Relaxed structures from a DFT study of Pb on Zn's site in Zn2SnO4 (P4122)

They can include metastable forms and reference structures, such as a clean host or a free molecule. Learned potentials proposed many of the starting structures, and made any amorphous part.

A periodic cell (O64PbSn16Zn31, charge +2), relaxed in r2SCAN:
112
Lattice="6.133 6.133 -8.6148 6.133 -6.133 -8.6148 -6.133 6.133 -8.6148" pbc="T T T"
O 6.051 4.613 -23.665
Zn 4.646 6.115 -23.597
O 4.564 3.221 -21.632
O 4.561 6.084 -21.567
O 7.715 3.209 -21.461
Sn 3.07 4.705 -21.533
Zn 6.137 4.764 -21.538
Zn 4.568 7.694 -20.426
O 2.956 4.56 -19.462
Sn 7.558 3.073 -19.397
O 6.199 4.576 -19.448
O 2.932 1.573 -19.306
O 6.191 1.568 -19.327
O 9.065 1.584 -19.272
O 2.916 7.719 -19.296
Zn 4.609 4.604 -18.3
Sn 3.173 1.436 -17.254
O 1.59 2.915 -17.327
O 7.689 2.944 -17.313
O 1.566 6.189 -17.291
O 1.576 9.055 -17.311
O 4.593 0.03 -17.179
O 10.622 0.02 -17.182
Zn 6.132 1.368 -17.23
Sn 9.095 1.436 -17.206
O 4.577 2.945 -17.15
O 4.567 6.196 -17.169
Sn 3.07 7.564 -17.228
Zn 7.654 4.603 -16.161
Zn 1.559 4.635 -16.117
Zn 1.577 10.615 -16.096
O 3.199 1.583 -15.19
O 9.33 1.573 -15.155
O 3.208 7.715 -15.159
Zn 4.77 -0.005 -15.064
O -0.085 1.565 -15.082
O 6.074 1.568 -15.135
Sn 4.705 3.072 -15.067
Zn 4.752 6.142 -15.077
Zn -1.378 6.154 -15.077
O -0.054 7.71 -15.136
Sn -1.427 9.207 -15.086
O 3.216 -1.574 -14.989
O 6.076 -1.568 -15.01
O 9.334 -1.567 -14.992
Sn -1.494 3.097 -15.028
O -0.081 4.546 -15.035
O 3.199 4.548 -14.996
O 6.064 4.575 -15.014
Zn 7.655 1.565 -13.959
Zn 1.562 7.693 -14.008
Zn 1.627 1.562 -13.943
O 4.563 -2.924 -13.003
O 4.567 -0.055 -12.972
O -1.596 3.202 -12.99
O 4.548 3.208 -13.002
O -1.57 6.072 -12.991
O 4.563 6.07 -12.974
O 7.726 -2.931 -12.861
Sn 3.072 -1.432 -12.921
Zn 6.131 -1.365 -12.925
O 1.568 -0.062 -12.873
O 7.701 -0.061 -12.856
Sn 3.058 4.7 -12.927
Zn 0 4.768 -12.922
Zn 6.126 4.763 -12.923
O 1.565 6.079 -12.876
O 1.567 3.21 -12.844
O 7.698 3.221 -12.83
Zn -1.525 7.698 -11.888
Zn 4.504 7.695 -11.904
Zn 4.57 1.559 -11.84
O 2.931 -1.583 -10.852
O -3.204 4.566 -10.855
O 2.914 4.56 -10.859
O 6.217 -4.567 -10.764
Sn 7.628 -3.031 -10.825
O 6.211 -1.587 -10.813
Zn 1.378 0.009 -10.769
Zn 7.509 0.02 -10.77
Sn 1.424 3.064 -10.768
Sn 7.558 3.073 -10.761
O 0.055 4.565 -10.838
O 6.212 4.612 -10.797
Zn 1.36 6.128 -10.785
O 0.057 1.565 -10.713
O 2.924 1.581 -10.689
O 6.185 1.576 -10.711
Zn 4.553 4.481 -9.752
Zn 4.572 -1.496 -9.731
Zn -1.545 4.545 -9.699
O 1.563 0.062 -8.678
O 1.578 2.926 -8.701
O -4.493 6.156 -8.665
O 1.539 6.165 -8.669
Pb 6.128 -4.771 -8.612
O 4.564 0.058 -8.555
Zn -0.001 1.377 -8.616
Sn 3.06 1.431 -8.621
Zn 6.132 1.371 -8.616
O 4.54 -3.216 -8.524
O -1.58 2.926 -8.532
O 4.555 2.921 -8.537
Zn 1.542 4.546 -7.535
O 3.216 1.586 -6.553
O -0.059 1.566 -6.519
Sn -1.426 3.065 -6.465
O 3.177 -1.576 -6.384
Zn 1.563 1.561 -5.422
Sn 3.06 -1.428 -4.313
O 1.569 -0.049 -4.281
Zn 1.483 -0.019 -2.251

A periodic cell (O64PbSn16Zn31), relaxed in r2SCAN:
112
Lattice="6.133 6.133 -8.6148 6.133 -6.133 -8.6148 -6.133 6.133 -8.6148" pbc="T T T"
O 6.065 4.606 -23.672
Zn 4.636 6.135 -23.612
O 4.582 3.224 -21.639
O 4.551 6.069 -21.551
O 7.718 3.215 -21.471
Sn 3.067 4.698 -21.526
Zn 6.139 4.773 -21.548
O 2.946 4.572 -19.47
O 6.197 1.582 -19.361
Sn 7.568 3.078 -19.405
O 6.194 4.576 -19.448
O 2.978 1.585 -19.331
O 9.061 1.587 -19.287
O 2.921 7.719 -19.301
Zn 4.586 4.582 -18.309
O 1.735 2.994 -17.356
O 7.607 0.07 -17.291
Sn 3.164 1.437 -17.264
O 7.659 2.947 -17.326
O 1.569 6.197 -17.285
O 1.571 9.032 -17.311
O 4.657 0.069 -17.171
Zn 6.132 1.434 -17.23
Sn 9.1 1.438 -17.2
O 4.569 6.195 -17.177
Sn 3.071 7.567 -17.236
O 4.605 2.946 -17.136
Zn 1.566 4.59 -16.152
Zn 7.675 4.583 -16.155
Zn 1.606 10.628 -16.115
O 3.203 1.587 -15.177
O 3.211 7.717 -15.165
Zn 4.78 0.004 -15.075
O 6.068 1.582 -15.101
O 9.286 1.584 -15.132
Sn 4.696 3.077 -15.057
Zn -1.372 6.145 -15.084
Zn 4.755 6.138 -15.079
O -0.057 7.714 -15.132
Sn -1.433 9.217 -15.09
O 3.234 -1.573 -14.979
O 6.087 -1.565 -15.014
O 9.315 -1.591 -14.965
Sn -1.481 3.082 -15.049
O -0.071 4.558 -15.04
O 3.203 4.562 -14.992
O 6.068 4.576 -15.015
O -0.149 1.57 -14.853
Zn 1.594 1.573 -13.95
Zn 1.561 7.696 -14.008
Zn 7.656 1.569 -13.947
O 4.559 -2.91 -13.016
O 4.574 -0.05 -12.97
O -1.604 3.226 -12.989
O 4.546 3.213 -12.991
O -1.565 6.075 -13
O 4.552 6.07 -12.986
O 7.734 -2.907 -12.858
Sn 3.078 -1.429 -12.919
Zn 6.137 -1.373 -12.92
O 1.58 -0.062 -12.862
Sn 3.053 4.705 -12.928
Zn -0.006 4.759 -12.927
Zn 6.126 4.772 -12.915
O 1.557 6.083 -12.877
O 7.696 -0.058 -12.847
O 1.572 3.223 -12.831
O 7.682 3.224 -12.824
Zn -1.525 7.702 -11.9
Zn 4.538 7.705 -11.898
Zn -1.563 1.576 -11.841
Zn 4.57 1.563 -11.837
O 2.928 -1.57 -10.856
O -3.184 4.541 -10.884
O 2.897 4.56 -10.868
Sn 7.611 -3.052 -10.798
O 6.201 -1.576 -10.808
Zn 1.375 0.005 -10.769
Zn 7.502 0.012 -10.763
Sn 1.418 3.071 -10.766
Sn 7.563 3.083 -10.757
O 0.043 4.567 -10.834
O 6.198 4.605 -10.791
Zn 1.351 6.136 -10.773
O 0.054 1.567 -10.713
O 2.92 1.583 -10.682
O 6.188 1.581 -10.714
Zn 4.565 -1.545 -9.695
Zn 4.525 4.495 -9.733
Zn -1.564 4.591 -9.686
O -4.22 5.978 -8.754
O 1.562 0.063 -8.671
O 1.577 2.934 -8.699
Pb 6.133 -4.98 -8.615
O 4.562 0.063 -8.562
Zn -0.002 1.381 -8.616
Sn 3.06 1.434 -8.611
Zn 6.132 1.369 -8.615
O 4.397 -3.14 -8.491
O -1.579 2.934 -8.533
O 4.561 2.899 -8.537
O 4.219 5.979 -8.481
Zn 1.562 4.592 -7.546
O -0.056 1.567 -6.519
O 3.209 1.586 -6.546
Sn -1.42 3.072 -6.466
O 3.183 -1.561 -6.379
Zn 1.561 1.576 -5.392
Sn 3.064 -1.435 -4.322
O 1.579 -0.064 -4.297
O 0.146 1.569 -2.377
Zn 1.493 0.001 -2.236

A periodic cell (O64PbSn16Zn31, charge +1, atomic moments summing to 0.9 μB), relaxed in r2SCAN:
112
Lattice="6.133 6.133 -8.6148 6.133 -6.133 -8.6148 -6.133 6.133 -8.6148" pbc="T T T"
O 6.052 4.608 -23.668
Zn 4.635 6.126 -23.604
O 4.567 3.222 -21.641
O 4.552 6.076 -21.56
O 7.71 3.213 -21.466
Zn 6.134 4.768 -21.544
O 2.946 4.566 -19.472
Sn 7.56 3.072 -19.4
O 6.191 4.573 -19.448
O 2.954 1.575 -19.324
O 6.189 1.573 -19.345
O 9.061 1.583 -19.285
O 2.917 7.718 -19.3
Zn 4.589 4.59 -18.307
O 7.638 0.049 -17.288
Sn 3.162 1.445 -17.265
O 7.664 2.945 -17.321
O 1.663 2.96 -17.346
O 1.563 6.193 -17.289
O 1.57 9.044 -17.313
O 4.616 0.049 -17.178
Zn 6.127 1.398 -17.233
Sn 9.091 1.446 -17.207
O 4.562 6.194 -17.176
Sn 3.065 7.568 -17.233
O 4.589 2.944 -17.142
Zn 7.658 4.593 -16.161
Zn 1.56 4.606 -16.139
Zn 1.586 10.622 -16.108
O 3.195 1.583 -15.185
O 3.203 7.715 -15.164
Zn 4.767 0 -15.07
O 6.067 1.574 -15.12
O 9.303 1.576 -15.148
Sn 4.695 3.075 -15.062
Zn 4.748 6.139 -15.08
Zn -1.378 6.152 -15.082
O -0.059 7.714 -15.134
Sn -1.438 9.21 -15.094
O 3.218 -1.573 -14.987
O 6.073 -1.567 -15.012
O 9.32 -1.577 -14.986
O -0.12 1.567 -14.972
Sn -1.492 3.088 -15.043
O -0.081 4.555 -15.039
O 3.197 4.555 -14.995
O 6.061 4.576 -15.016
Zn 7.654 1.566 -13.956
Zn 1.558 7.696 -14.007
Zn 1.6 1.568 -13.949
O 4.558 -2.918 -13.012
O 4.565 -0.052 -12.972
O -1.605 3.215 -12.994
O 4.544 3.209 -12.998
O -1.572 6.07 -12.998
O 4.553 6.067 -12.982
O 7.728 -2.918 -12.86
Sn 3.073 -1.433 -12.921
Zn 6.13 -1.369 -12.923
Sn 9.198 -1.431 -12.922
O 1.572 -0.063 -12.869
O 7.694 -0.06 -12.853
Sn 3.052 4.698 -12.931
Zn -0.005 4.763 -12.926
Zn 6.124 4.764 -12.92
O 1.559 6.08 -12.879
O 1.565 3.215 -12.838
O 7.688 3.219 -12.827
Zn -1.527 7.699 -11.898
Zn 4.525 7.699 -11.904
Zn -1.568 1.569 -11.829
Zn 4.566 1.561 -11.839
O 2.924 -1.577 -10.855
O -3.196 4.556 -10.867
O 2.902 4.558 -10.866
Sn 7.618 -3.046 -10.812
O 6.204 -1.581 -10.812
Zn 1.37 0.005 -10.771
Zn 7.5 0.017 -10.768
Sn 1.421 3.065 -10.768
Sn 7.56 3.08 -10.761
O 0.049 4.565 -10.838
O 6.202 4.609 -10.797
Zn 1.355 6.133 -10.781
O 0.051 1.566 -10.714
O 2.918 1.579 -10.687
O 6.183 1.581 -10.712
Zn 4.565 -1.526 -9.713
Zn 4.535 4.488 -9.746
Zn -1.552 4.565 -9.697
O 1.558 0.064 -8.675
O 1.57 2.93 -8.702
O -4.365 6.07 -8.707
Pb 6.127 -4.869 -8.617
O 4.558 0.06 -8.561
Zn -0.007 1.38 -8.616
Sn 3.055 1.437 -8.617
Zn 6.128 1.371 -8.615
O 4.458 -3.174 -8.508
O -1.584 2.931 -8.534
O 4.553 2.91 -8.54
O 4.351 6.069 -8.532
Zn 1.54 4.564 -7.54
O 3.205 1.585 -6.551
O -0.063 1.566 -6.52
Sn -1.431 3.066 -6.466
O 3.173 -1.569 -6.382
Zn 1.557 1.568 -5.406
Sn 3.055 -1.434 -4.315
O 1.57 -0.059 -4.292
O 0.111 1.565 -2.265
Zn 1.488 -0.01 -2.249

A periodic cell (O64PbSn16Zn31, charge +2), relaxed in r2SCAN:
112
Lattice="6.133 6.133 -8.6148 6.133 -6.133 -8.6148 -6.133 6.133 -8.6148" pbc="T T T"
Zn 4.661 6.08 -23.714
O 6.077 4.582 -23.623
O 4.552 3.205 -21.625
O 4.583 6.075 -21.6
Zn 6.078 4.656 -21.507
O 7.711 3.197 -21.44
Zn 4.552 7.691 -20.451
O 2.928 4.561 -19.464
Sn 7.558 3.054 -19.362
O 6.191 4.561 -19.429
O 2.926 1.582 -19.343
O 6.183 1.563 -19.323
O 9.06 1.576 -19.305
O 2.927 7.716 -19.3
Zn 4.562 4.583 -18.306
O 7.698 0.048 -17.283
O 1.572 0.074 -17.252
Sn 3.091 1.425 -17.313
O 1.59 2.908 -17.313
O 7.708 2.927 -17.3
O 1.57 6.197 -17.29
O 1.581 9.059 -17.315
O 4.571 0.054 -17.17
O 10.695 0.057 -17.179
Zn 6.141 1.364 -17.226
Sn 9.188 1.425 -17.241
O 4.568 6.19 -17.171
Zn 0.005 7.506 -17.232
Sn 3.069 7.569 -17.232
O 4.55 2.923 -17.137
Zn 1.555 4.593 -16.183
Zn 1.559 10.68 -16.158
O -0.129 1.545 -15.184
O 3.252 1.545 -15.19
O 9.336 1.579 -15.167
O 3.217 7.709 -15.159
Zn 4.798 -0.024 -15.08
O 6.064 1.573 -15.126
Sn -1.513 3.117 -15.099
Sn 4.749 3.111 -15.085
Zn -1.362 6.144 -15.076
Zn 4.768 6.161 -15.08
O -0.047 7.699 -15.131
Sn -1.424 9.195 -15.083
O 3.203 -1.58 -14.968
O 6.079 -1.566 -15.009
O 9.34 -1.581 -14.987
O -0.052 4.525 -15.021
O 3.183 4.514 -14.979
O 6.087 4.604 -15.011
Pb 1.549 1.545 -13.993
Zn 7.685 1.571 -13.989
Zn 1.568 7.69 -14.013
O 4.593 -2.954 -13.008
O 4.52 -0.052 -12.975
O -1.577 3.201 -13.028
O 4.506 3.185 -13.02
O -1.563 6.077 -12.986
O 4.603 6.095 -12.984
Sn 3.118 -1.519 -12.898
Zn 6.141 -1.361 -12.921
Sn 9.193 -1.424 -12.916
O 7.699 -0.046 -12.871
Sn -3.069 4.713 -12.912
Zn -0.02 4.799 -12.915
Sn 3.112 4.757 -12.914
Zn 6.157 4.772 -12.918
O 1.574 6.072 -12.871
O 7.713 -2.913 -12.845
O 1.543 -0.142 -12.814
O 7.707 3.219 -12.84
O 1.542 3.263 -12.807
Zn -1.547 7.692 -11.864
Zn 4.588 1.559 -11.818
O 2.924 4.553 -10.862
Sn 7.564 -3.052 -10.783
O 2.918 -1.58 -10.844
O 6.188 -1.559 -10.829
Zn 7.514 0.009 -10.769
Sn 7.567 3.069 -10.768
O -3.207 4.564 -10.847
O 0.06 4.576 -10.825
O 6.191 4.57 -10.829
Zn 1.371 6.146 -10.769
O 6.206 -4.566 -10.726
Zn 1.367 -0.027 -10.684
O 0.081 1.571 -10.749
O 2.905 1.59 -10.689
O 6.194 1.569 -10.711
Sn 1.426 3.095 -10.68
Zn 4.583 -1.553 -9.693
Zn -1.565 4.569 -9.696
Zn 4.584 4.565 -9.695
Zn 6.111 -4.77 -8.698
O 1.569 0.069 -8.655
O 1.582 2.922 -8.653
O 4.572 0.052 -8.557
Zn -0.004 1.371 -8.607
Sn 3.081 1.43 -8.603
O 4.555 -3.215 -8.538
O -1.567 2.926 -8.538
O 4.559 2.928 -8.536
Zn 1.557 -1.545 -7.54
Zn 1.562 4.579 -7.517
O -0.044 1.574 -6.521
O 3.223 1.579 -6.54
Sn -1.418 3.063 -6.472
O 3.183 -1.54 -6.375
Zn 1.569 1.569 -5.388
O 1.576 -0.044 -4.252
Zn -1.548 1.559 -3.219
Zn 1.381 -0.006 -2.166

A periodic cell (O64PbSn16Zn31), relaxed in r2SCAN:
112
Lattice="6.133 6.133 -8.6148 6.133 -6.133 -8.6148 -6.133 6.133 -8.6148" pbc="T T T"
Zn 4.659 6.093 -23.721
O 6.069 4.569 -23.632
O 4.554 3.201 -21.626
O 4.565 6.069 -21.587
Zn 6.095 4.667 -21.499
O 7.724 3.14 -21.431
O 2.923 4.565 -19.465
Sn 7.559 3.054 -19.371
O 6.174 4.538 -19.398
O 2.935 1.581 -19.342
O 6.184 1.56 -19.331
O 9.054 1.561 -19.304
O 2.93 7.715 -19.297
Zn 4.562 4.588 -18.302
O 7.694 0.05 -17.284
O 1.598 0.073 -17.278
Sn 3.129 1.435 -17.3
O 1.613 2.92 -17.317
O 7.691 2.92 -17.312
O 1.572 6.192 -17.278
O 1.58 9.064 -17.313
O 4.601 0.04 -17.223
O 10.665 0.041 -17.213
Zn 6.144 1.369 -17.228
Sn 9.184 1.429 -17.243
O 4.596 2.954 -17.182
O 4.566 6.202 -17.173
Zn 0.004 7.506 -17.23
Sn 3.068 7.574 -17.226
Zn 7.681 4.568 -16.174
Zn 1.561 4.571 -16.148
O -0.291 1.531 -15.312
O 3.435 1.523 -15.285
O 9.265 1.589 -15.179
O 3.215 7.707 -15.161
Zn 4.803 -0.003 -15.09
O 6.123 1.582 -15.135
Sn 4.754 3.088 -15.103
Zn -1.364 6.133 -15.082
Zn 4.752 6.153 -15.077
O -0.055 7.695 -15.136
Sn -1.428 9.195 -15.08
O 3.2 -1.595 -14.963
O 6.077 -1.563 -15.016
O 9.336 -1.58 -14.987
O -0.077 4.536 -15.038
O 3.208 4.538 -14.978
O 6.086 4.605 -15.02
Pb 1.535 1.537 -13.999
Zn 7.689 1.566 -13.981
Zn 1.565 7.692 -14.011
O 4.592 -2.953 -13.004
O 4.541 -0.075 -12.958
O -1.598 3.197 -13.036
O 4.539 3.205 -13.018
O -1.563 6.072 -12.986
O 4.596 6.092 -12.976
Sn 3.093 -1.519 -12.876
Zn 6.136 -1.365 -12.92
Sn 9.196 -1.434 -12.915
O 7.699 -0.057 -12.86
Sn 3.09 4.749 -12.893
Zn -0.002 4.796 -12.911
Zn 6.145 4.762 -12.92
O 1.583 6.117 -12.868
O 7.714 -2.923 -12.838
O 7.702 3.219 -12.833
O 1.536 -0.279 -12.683
O 1.529 3.424 -12.709
Zn -1.538 7.688 -11.859
Zn -1.554 1.564 -11.843
Zn 4.574 1.56 -11.842
Zn 4.572 7.691 -11.825
O -3.207 4.556 -10.856
Sn 7.572 -3.06 -10.77
O 2.951 -1.633 -10.812
O 6.2 -1.561 -10.823
Zn 7.514 0.005 -10.764
Sn 7.569 3.069 -10.768
O 0.043 4.603 -10.781
O 2.953 4.595 -10.815
O 6.201 4.571 -10.824
Zn 1.373 6.149 -10.774
O 6.204 -4.567 -10.717
Zn 1.359 -0.026 -10.702
O 0.073 1.594 -10.715
O 2.922 1.611 -10.678
O 6.194 1.568 -10.713
Sn 1.434 3.125 -10.698
Zn 4.582 -1.553 -9.693
Zn -1.571 4.56 -9.695
Zn 4.586 4.564 -9.694
Zn 6.104 -4.779 -8.677
O 1.57 0.069 -8.662
O 1.582 2.93 -8.659
O 4.495 -3.182 -8.573
O 4.57 0.063 -8.562
Zn -0.003 1.382 -8.613
Sn 3.075 1.439 -8.613
O -1.576 2.926 -8.528
O 4.566 2.923 -8.53
Zn -4.57 4.579 -7.533
Zn 1.561 4.588 -7.529
Sn 4.608 -3.041 -6.51
O -0.052 1.576 -6.52
O 3.214 1.579 -6.545
Sn -1.43 3.068 -6.464
O 3.175 -1.539 -6.384
Zn 1.564 1.562 -5.389
Sn 3.066 -1.432 -4.307
O 1.577 -0.05 -4.252
Zn 1.391 -0.005 -2.156

A periodic cell (O64PbSn16Zn31, charge +1, atomic moments summing to 0.9 μB), relaxed in r2SCAN:
112
Lattice="6.133 6.133 -8.6148 6.133 -6.133 -8.6148 -6.133 6.133 -8.6148" pbc="T T T"
Zn 4.659 6.087 -23.724
O 6.069 4.574 -23.635
O 4.552 3.201 -21.632
O 4.572 6.072 -21.601
Zn 6.084 4.661 -21.513
O 7.714 3.169 -21.439
Zn 4.562 7.691 -20.457
O 2.924 4.561 -19.471
Sn 7.557 3.054 -19.372
O 6.182 4.551 -19.423
O 2.931 1.578 -19.348
O 6.183 1.561 -19.332
O 9.053 1.567 -19.31
O 2.925 7.713 -19.301
Zn 4.563 4.582 -18.309
O 7.693 0.049 -17.288
O 1.585 0.073 -17.27
Sn 3.109 1.434 -17.31
O 1.6 2.915 -17.318
O 7.696 2.922 -17.312
O 1.57 6.196 -17.289
O 1.579 9.06 -17.321
O 4.582 0.048 -17.201
O 10.68 0.052 -17.202
Zn 6.139 1.367 -17.229
Sn 9.182 1.428 -17.247
O 4.571 2.94 -17.164
O 4.565 6.195 -17.178
Sn 3.067 7.572 -17.231
Zn 1.555 4.584 -16.17
Zn 7.678 4.577 -16.171
Zn 1.557 10.695 -16.159
O -0.209 1.536 -15.258
O 3.337 1.528 -15.242
O 9.3 1.581 -15.179
O 3.212 7.706 -15.163
Zn 4.791 -0.012 -15.088
O 6.088 1.575 -15.134
Sn 4.741 3.093 -15.1
Zn -1.363 6.137 -15.085
Zn 4.755 6.155 -15.084
O -0.053 7.697 -15.137
Sn -1.43 9.193 -15.089
O 3.197 -1.588 -14.97
O 6.073 -1.564 -15.017
O 9.336 -1.58 -14.993
O -0.069 4.529 -15.037
O 3.191 4.525 -14.983
O 6.08 4.601 -15.019
Pb 1.533 1.537 -13.996
Zn 7.685 1.565 -13.995
Zn 1.563 7.691 -14.013
O 4.588 -2.956 -13.011
O 4.527 -0.067 -12.969
O -1.588 3.195 -13.039
O 4.518 3.191 -13.026
O -1.563 6.068 -12.993
O 4.592 6.09 -12.984
Sn 3.102 -1.523 -12.891
Zn 6.136 -1.363 -12.924
Sn 9.193 -1.431 -12.922
O 7.698 -0.054 -12.871
Sn 3.093 4.744 -12.907
Zn -0.01 4.79 -12.917
Zn 6.145 4.764 -12.922
O 1.576 6.093 -12.873
O 7.712 -2.92 -12.844
O 1.534 -0.214 -12.752
O 7.701 3.215 -12.843
O 1.528 3.343 -12.766
Zn -1.543 7.685 -11.869
Zn 4.579 1.558 -11.835
Zn 4.575 7.689 -11.835
O -3.209 4.557 -10.858
Sn 7.568 -3.061 -10.778
O 2.932 -1.606 -10.834
O 6.192 -1.564 -10.83
Zn 7.511 0.004 -10.771
Sn 7.565 3.067 -10.774
O 0.049 4.587 -10.807
O 2.937 4.576 -10.842
O 6.193 4.569 -10.831
Zn 1.368 6.144 -10.777
O 6.202 -4.569 -10.726
Zn 1.362 -0.025 -10.703
O 0.076 1.583 -10.736
O 2.912 1.6 -10.689
O 6.192 1.566 -10.716
Sn 1.431 3.111 -10.7
Zn 4.578 -1.556 -9.698
Zn -1.57 4.565 -9.699
Zn 4.58 4.565 -9.699
Zn 6.109 -4.771 -8.691
O 1.568 0.068 -8.666
O 1.58 2.925 -8.665
O 4.523 -3.2 -8.561
O 4.568 0.056 -8.566
Zn -0.006 1.377 -8.614
Sn 3.076 1.435 -8.613
Zn 6.135 1.374 -8.619
O -1.573 2.926 -8.538
O 4.56 2.926 -8.539
Zn 1.558 4.582 -7.528
Sn 4.611 -3.031 -6.504
O -0.051 1.573 -6.524
O 3.214 1.577 -6.548
Sn -1.429 3.064 -6.473
O 3.174 -1.543 -6.387
Zn 1.563 1.563 -5.391
Sn 3.063 -1.431 -4.309
O 1.573 -0.052 -4.256
Zn 1.384 -0.008 -2.163
